Relaxed structures: R-3m KDyS2(10-14) on P4mm BaTiO3(210)

1 cell of KDyS2(10-14) on 1 of BaTiO3(210), with [1-210] along [001]; the film is strained by +3.0% and +0.5% in the plane and −0.5% along its normal. The learned potential PET-MAD placed the film on the substrate, for up to three pairs of terminations. DFT then relaxed up to 6 Å on each side of the interface, with the rest of the substrate held and the rest of the film rigid, and the same atoms of each slab alone.

The interface (11 Ba, 7 Dy, 7 K, 33 O, 14 S and 11 Ti atoms), relaxed in r2SCAN+rVV10:
83
Lattice="4.0379 0 0 0 8.891 0 0 0 51.84" pbc="T T F"
O 1.963 1.147 6.651
Ba 4.011 5.435 6.784
O 3.969 2.899 7.439
O 1.975 7.042 7.505
Ti 2.055 2.573 7.628
Ba 0.012 0.02 8.083
O 1.955 4.552 8.238
Ti 2.047 6.312 9.215
O 3.962 6.265 9.246
O 1.974 1.81 9.29
O 1.954 8.04 10.133
Ba 0.009 3.605 10.185
O 3.939 0.886 11.013
Ti 2.115 0.859 11.051
O 1.971 5.321 11.052
O 1.974 2.667 11.922
Ba 0.013 7.113 11.922
O 1.974 0 12.811
Ti 2.087 4.446 12.811
O 3.953 4.446 12.811
Ba 0.013 1.778 13.7
O 1.974 6.224 13.7
O 1.974 3.556 14.589
Ti 2.087 8.002 14.589
O 3.953 8.002 14.589
O 1.974 0.889 15.478
Ba 0.013 5.335 15.478
Ti 2.087 2.667 16.367
O 3.953 2.667 16.367
O 1.974 7.113 16.367
Ba 0.013 0 17.256
O 1.974 4.446 17.256
O 1.974 1.778 18.145
Ti 2.087 6.224 18.145
O 3.953 6.224 18.145
Ba 0.013 3.556 19.035
O 1.974 8.002 19.035
Ti 2.087 0.889 19.924
O 3.953 0.889 19.924
O 1.974 5.335 19.924
Ba 0.011 7.167 20.841
O 1.965 2.714 20.854
O 1.965 0.062 21.621
Ti 2.095 4.5 21.644
O 3.94 4.432 21.77
Ba 4.031 1.713 22.552
O 1.958 6.174 22.577
O 3.955 7.983 23.426
Ti 2.077 7.92 23.599
O 1.984 3.554 23.716
O 1.98 0.92 24.336
Ba 4.035 5.363 24.461
O 1.978 7.112 25.136
Ti 1.996 2.461 25.163
O 4.006 2.646 25.493
K 4.009 7.895 26.794
S 1.992 4.707 27.115
S 1.991 1.196 27.685
Dy 4.011 3.045 27.718
K 1.992 5.609 30.302
S 4.01 2.98 30.393
Dy 1.991 1.057 30.459
S 4.01 8.087 30.555
S 1.992 1.042 33.173
K 4.009 3.578 33.342
Dy 4.01 8.023 33.342
S 1.99 6.112 33.513
S 4.011 8.004 36.093
K 1.99 1.649 36.261
Dy 1.991 6.094 36.261
S 4.009 4.183 36.432
S 1.992 6.075 39.011
Dy 4.01 4.166 39.18
K 4.009 8.611 39.18
S 1.99 2.255 39.351
S 4.01 4.132 41.955
Dy 1.991 2.257 42.12
K 1.99 6.635 42.114
S 4.008 0.32 42.179
Dy 4.009 0.166 44.814
S 1.992 2.102 44.859
K 4.014 4.707 45.163
S 1.991 7.301 45.171

The strained slab of R-3m KDyS2(10-14) alone (7 Dy, 7 K and 14 S atoms), relaxed in r2SCAN+rVV10:
28
Lattice="4.0379 0 0 0 8.891 0 0 0 32" pbc="T T F"
S 1.992 4.87 7.105
K 4.016 7.483 7.093
S 1.992 1.192 7.411
Dy 4.01 3.115 7.473
S 4.01 2.964 10.089
Dy 1.992 1.033 10.152
K 1.991 5.549 10.161
S 4.011 8.058 10.31
S 1.992 1.042 12.915
K 4.01 3.579 13.083
Dy 4.011 8.024 13.083
S 1.99 6.113 13.254
S 4.011 8.005 15.834
K 1.991 1.65 16.002
Dy 1.992 6.095 16.002
S 4.009 4.184 16.173
S 1.992 6.076 18.753
Dy 4.011 4.167 18.921
K 4.01 8.613 18.921
S 1.99 2.256 19.092
S 4.01 4.133 21.697
S 4.009 0.321 21.92
Dy 1.991 2.258 21.861
K 1.991 6.636 21.855
Dy 4.01 0.167 24.555
S 1.993 2.103 24.6
K 4.014 4.708 24.904
S 1.992 7.302 24.912

The interface (11 Ba, 7 Dy, 7 K, 33 O, 14 S and 11 Ti atoms), relaxed in r2SCAN+rVV10:
83
Lattice="4.0379 0 0 0 8.891 0 0 0 53.76" pbc="T T F"
O 3.878 2.6 7.334
Ti 2.057 2.871 7.766
O 1.995 7.292 7.777
Ba 4.03 8.812 8.415
O 1.975 4.438 8.513
O 1.952 1.781 9.168
Ti 2.083 6.333 9.222
O 3.945 6.262 9.448
O 1.95 8.058 10.325
Ba 0.004 3.646 10.355
O 3.93 0.906 11.118
Ti 2.094 0.82 11.256
O 1.968 5.273 11.269
O 1.96 2.625 12.041
Ba 0.011 7.054 12.037
O 1.974 0 12.969
Ti 2.087 4.446 12.969
O 3.953 4.446 12.969
Ba 0.013 1.778 13.858
O 1.974 6.224 13.858
O 1.974 3.556 14.747
Ti 2.087 8.002 14.747
O 3.953 8.002 14.747
O 1.974 0.889 15.636
Ba 0.013 5.335 15.636
Ti 2.087 2.667 16.526
O 3.953 2.667 16.526
O 1.974 7.113 16.526
Ba 0.013 0 17.415
O 1.974 4.446 17.415
O 1.974 1.778 18.304
Ti 2.087 6.224 18.304
O 3.953 6.224 18.304
Ba 0.013 3.556 19.193
O 1.974 8.002 19.193
Ti 2.087 0.889 20.082
O 3.953 0.889 20.082
O 1.974 5.335 20.082
O 1.972 2.69 20.979
Ba 0.014 7.131 20.993
O 1.972 0.042 21.838
Ti 2.122 4.478 21.833
O 3.933 4.453 21.874
Ba 0.014 1.728 22.683
O 1.954 6.208 22.759
O 1.959 3.583 23.646
O 3.954 7.983 23.648
Ti 2.057 7.865 23.683
O 1.938 0.82 24.696
Ba 0.01 5.317 25.03
Ti 2.093 2.665 25.195
O 3.942 2.504 25.302
O 1.975 7.177 25.377
Ba 4.006 8.821 26.186
O 1.929 3.975 26.469
S 3.975 6.022 28.464
Dy 1.952 4.114 28.606
S 3.97 2.067 28.846
K 1.963 8.39 29.073
S 1.953 4.013 31.46
Dy 3.972 2.156 31.646
K 3.975 6.51 31.681
S 1.953 0.239 31.879
S 3.973 2.117 34.421
Dy 1.954 0.207 34.589
K 1.953 4.653 34.589
S 3.971 7.187 34.76
S 1.954 0.188 37.34
K 3.972 2.724 37.508
Dy 3.972 7.17 37.508
S 1.952 5.258 37.679
S 3.973 7.15 40.259
K 1.953 0.796 40.427
Dy 1.954 5.241 40.427
S 3.971 3.33 40.598
S 1.953 5.207 43.203
S 1.952 1.395 43.426
Dy 3.972 3.332 43.367
K 3.972 7.71 43.361
Dy 1.952 1.241 46.061
S 3.974 3.177 46.106
K 1.957 5.782 46.411
S 3.973 8.376 46.418
